Relaxed crystal structures

InWO3 (Pm-3m), relaxed in r2SCAN:
{"group": "Pm-3m", "cell": {"a": 3.974}, "sites": [["In", "1a", 0, 0, 0], ["W", "1b", 0.5, 0.5, 0.5], ["O", "3c", 0, 0.5, 0.5]]}

InMo3O6 (P1), relaxed in r2SCAN:
{"group": "P1", "cell": {"a": 5.076, "b": 5.074, "c": 6.952, "alpha": 81.98, "beta": 87.28, "gamma": 120.29}, "sites": [["In", "1a", 0.36, 0.843, 0.47], ["Mo", "1a", 0.1916, -0.0029, -0.0231], ["Mo", "1a", -0.0919, 0.2818, -0.0203], ["Mo", "1a", 0.6144, 0.701, -0.0184], ["O", "1a", -0.1413, 0.9292, 0.1905], ["O", "1a", 0.1971, 0.6173, 0.1277], ["O", "1a", 0.5357, 0.2656, 0.1284], ["O", "1a", 0.5928, 0.0463, 0.8108], ["O", "1a", -0.0543, 0.6946, 0.8096], ["O", "1a", 0.2841, 0.3892, 0.8048]]}

In2Mo5O10 (P-1), relaxed in r2SCAN:
{"group": "P-1", "cell": {"a": 4.952, "b": 14.374, "c": 7.378, "alpha": 108.6, "beta": 78.9, "gamma": 90.01}, "sites": [["In", "2i", 0.5623, 0.1173, 0.4668], ["In", "2i", 0.6828, 0.6348, 0.4869], ["Mo", "2i", 0.2039, 0.1503, 0.0116], ["Mo", "2i", 0.2041, 0.3535, 0.014], ["Mo", "2i", 0.2068, 0.5506, 0.0071], ["Mo", "2i", 0.2069, 0.7509, 0.006], ["Mo", "2i", 0.2035, 0.9531, 0.0137], ["O", "2i", 0.021, 0.0837, 0.2084], ["O", "2i", 0.0358, 0.2831, 0.2048], ["O", "2i", 0.0288, 0.4865, 0.2077], ["O", "2i", 0.0336, 0.6823, 0.1997], ["O", "2i", 0.0346, 0.8817, 0.2012], ["O", "2i", 0.5456, 0.1728, 0.15], ["O", "2i", 0.5443, 0.3748, 0.1515], ["O", "2i", 0.5447, 0.5754, 0.1492], ["O", "2i", 0.5506, 0.7727, 0.1396], ["O", "2i", 0.5434, 0.9757, 0.1527]]}

InMo3O6 (P-1), relaxed in r2SCAN:
{"group": "P-1", "cell": {"a": 5.732, "b": 8.641, "c": 6.879, "alpha": 77.36, "beta": 96, "gamma": 120.14}, "sites": [["In", "2i", 0.5021, 0.2102, 0.5015], ["Mo", "2i", 0.2082, 0.3187, 0.0043], ["Mo", "2i", 0.2073, 0.6508, 0.0098], ["Mo", "2i", 0.2086, 0.9844, 0.0093], ["O", "2i", 0.0938, 0.0805, 0.2043], ["O", "2i", 0.0931, 0.4107, 0.2035], ["O", "2i", 0.0961, 0.7458, 0.2081], ["O", "2i", 0.5864, 0.086, 0.1509], ["O", "2i", 0.585, 0.4168, 0.1514], ["O", "2i", 0.5863, 0.7539, 0.154]]}

InNbMo2O6 (P-1), relaxed in r2SCAN:
{"group": "P-1", "cell": {"a": 5.83, "b": 8.824, "c": 7.064, "alpha": 73.71, "beta": 100.55, "gamma": 120.17}, "sites": [["In", "2i", 0.5009, 0.2039, 0.5346], ["Nb", "2i", 0.2185, 0.323, 0.0005], ["Mo", "2i", 0.2084, 0.6523, 0.0043], ["Mo", "2i", 0.2113, 0.986, 0.0079], ["O", "2i", 0.1166, 0.0789, 0.1956], ["O", "2i", 0.1228, 0.4151, 0.1952], ["O", "2i", 0.1214, 0.7454, 0.2014], ["O", "2i", 0.5988, 0.0806, 0.1485], ["O", "2i", 0.6015, 0.413, 0.1483], ["O", "2i", 0.595, 0.7543, 0.1495]]}

In2Mo5O10 (P-1), relaxed in r2SCAN:
{"group": "P-1", "cell": {"a": 5.728, "b": 14.386, "c": 7.111, "alpha": 103.67, "beta": 76.02, "gamma": 120.16}, "sites": [["In", "2i", 0.452, 0.6091, 0.4731], ["In", "2i", 0.727, 0.1335, 0.4902], ["Mo", "2i", 0.2071, 0.1947, 0.0073], ["Mo", "2i", 0.2055, 0.3907, 0.0122], ["Mo", "2i", 0.2049, 0.5929, 0.0093], ["Mo", "2i", 0.2101, 0.792, 0.0028], ["Mo", "2i", 0.2037, 0.9907, 0.0142], ["O", "2i", 0.0486, 0.085, 0.2015], ["O", "2i", 0.0473, 0.2828, 0.2096], ["O", "2i", 0.0535, 0.4847, 0.2043], ["O", "2i", 0.0505, 0.6847, 0.2012], ["O", "2i", 0.0535, 0.8817, 0.2041], ["O", "2i", 0.5586, 0.0772, 0.152], ["O", "2i", 0.5554, 0.2812, 0.1509], ["O", "2i", 0.5605, 0.4794, 0.147], ["O", "2i", 0.5527, 0.6776, 0.1552], ["O", "2i", 0.5608, 0.8791, 0.1405]]}

InW3O6 (P-1), relaxed in r2SCAN:
{"group": "P-1", "cell": {"a": 5.759, "b": 8.653, "c": 7.027, "alpha": 78.06, "beta": 96.82, "gamma": 120.03}, "sites": [["In", "2i", 0.5036, 0.214, 0.5], ["W", "2i", 0.2087, 0.3185, 0.0048], ["W", "2i", 0.2079, 0.6513, 0.0092], ["W", "2i", 0.2092, 0.985, 0.0083], ["O", "2i", 0.1049, 0.0852, 0.2031], ["O", "2i", 0.1046, 0.4163, 0.2021], ["O", "2i", 0.1069, 0.7514, 0.2058], ["O", "2i", 0.5893, 0.0887, 0.1475], ["O", "2i", 0.5885, 0.4198, 0.1477], ["O", "2i", 0.5891, 0.7558, 0.1505]]}

In2W2Mo3O10 (P-1), relaxed in r2SCAN:
{"group": "P-1", "cell": {"a": 5.746, "b": 14.407, "c": 7.086, "alpha": 100.55, "beta": 78.62, "gamma": 120.09}, "sites": [["In", "2i", 0.4432, 0.6128, 0.5464], ["In", "2i", 0.7478, 0.1336, 0.5004], ["W", "2i", 0.2117, 0.1917, 0.0015], ["W", "2i", 0.2104, 0.3922, 0.0048], ["Mo", "2i", 0.2004, 0.5934, 0.0169], ["Mo", "2i", 0.2058, 0.7921, 0.009], ["Mo", "2i", 0.2065, 0.991, 0.0117], ["O", "2i", 0.0653, 0.0853, 0.1985], ["O", "2i", 0.0787, 0.2823, 0.1973], ["O", "2i", 0.0543, 0.4749, 0.2006], ["O", "2i", 0.0408, 0.6779, 0.2085], ["O", "2i", 0.0497, 0.8786, 0.2074], ["O", "2i", 0.5641, 0.0749, 0.1475], ["O", "2i", 0.5599, 0.277, 0.148], ["O", "2i", 0.561, 0.4756, 0.1452], ["O", "2i", 0.5609, 0.6757, 0.1491], ["O", "2i", 0.5603, 0.8743, 0.148]]}

InWMoO4 (P1), relaxed in r2SCAN:
{"group": "P1", "cell": {"a": 5.738, "b": 8.614, "c": 7.743, "alpha": 103.88, "beta": 82.91, "gamma": 120.01}, "sites": [["In", "1a", 0.85, 0.641, 0.48], ["In", "1a", 0.6162, 0.0813, 0.4469], ["In", "1a", 0.2039, 0.4321, 0.6382], ["W", "1a", 0.2622, 0.3778, 0.0658], ["W", "1a", 0.2631, 0.7112, 0.06], ["W", "1a", 0.2633, 1.0421, 0.056], ["Mo", "1a", 0.8479, 0.7355, 1.0409], ["Mo", "1a", 0.846, 0.4009, 1.0453], ["Mo", "1a", 0.8496, 0.0663, 1.0339], ["O", "1a", 0.1479, 0.2072, 0.2359], ["O", "1a", 0.1514, 0.5496, 0.2434], ["O", "1a", 0.1549, 0.879, 0.24], ["O", "1a", 0.9781, 0.9036, 0.8603], ["O", "1a", 0.9788, 0.5695, 0.8627], ["O", "1a", 0.9895, 0.2483, 0.8614], ["O", "1a", 0.6342, 0.192, 0.1928], ["O", "1a", 0.6397, 0.5329, 0.1955], ["O", "1a", 0.6378, 0.8671, 0.191], ["O", "1a", 0.4663, 0.9121, 0.9149], ["O", "1a", 0.4638, 0.5788, 0.9145], ["O", "1a", 0.4676, 0.2503, 0.9218]]}

In2Mo5O10 (C2/m), relaxed in r2SCAN:
{"group": "C2/m", "cell": {"a": 14.236, "b": 2.838, "c": 9.682, "beta": 89.26}, "sites": [["In", "4i", 0.2562, 0.5, 0.1469], ["Mo", "2a", 0, 0, 0], ["Mo", "4i", 0.0122, 0.5, 0.2446], ["Mo", "4i", 0.1737, 0, 0.5133], ["O", "4i", 0.1022, 0, 0.1571], ["O", "4i", 0.0891, 0.5, 0.9028], ["O", "4i", 0.1045, 0.5, 0.4026], ["O", "4i", 0.0631, 0, 0.6548], ["O", "4i", 0.2284, 0.5, 0.6492]]}

In2Mo5O10 (P-1), relaxed in r2SCAN:
{"group": "P-1", "cell": {"a": 7.411, "b": 5.711, "c": 9.889, "alpha": 89.06, "beta": 87.89, "gamma": 80.08}, "sites": [["In", "2i", 0.5311, 0.1117, 0.1509], ["In", "2i", 0.5078, 0.6222, 0.1344], ["Mo", "2i", 0.0106, 0.2714, 0.0209], ["Mo", "2i", 0.0323, 0.0233, 0.2606], ["Mo", "2i", 0.0212, 0.4655, 0.2469], ["Mo", "2i", 0.3266, 0.2124, 0.5157], ["Mo", "2i", 0.3489, 0.6553, 0.5051], ["O", "2i", 0.2123, 0.2097, 0.1568], ["O", "2i", 0.1506, 0.7195, 0.1552], ["O", "2i", 0.1404, 0.9701, 0.9041], ["O", "2i", 0.1744, 0.4543, 0.897], ["O", "2i", 0.2127, 0.9581, 0.4021], ["O", "2i", 0.207, 0.4535, 0.3932], ["O", "2i", 0.1206, 0.2258, 0.651], ["O", "2i", 0.1335, 0.7238, 0.6463], ["O", "2i", 0.4541, 0.9012, 0.6153], ["O", "2i", 0.4518, 0.4074, 0.647]]}

In2Mo5O10 (C2/m), no spin, relaxed in r2SCAN:
{"group": "C2/m", "cell": {"a": 14.392, "b": 2.843, "c": 9.757, "beta": 88.9}, "sites": [["In", "4i", 0.2566, 0, 0.1353], ["Mo", "2a", 0, 0, 0], ["Mo", "4i", 0.0125, 0.5, 0.2481], ["Mo", "4i", 0.1745, 0, 0.5118], ["O", "4i", 0.0988, 0, 0.1567], ["O", "4i", 0.0857, 0.5, 0.9012], ["O", "4i", 0.1061, 0.5, 0.3998], ["O", "4i", 0.0611, 0, 0.6499], ["O", "4i", 0.224, 0.5, 0.6434]]}
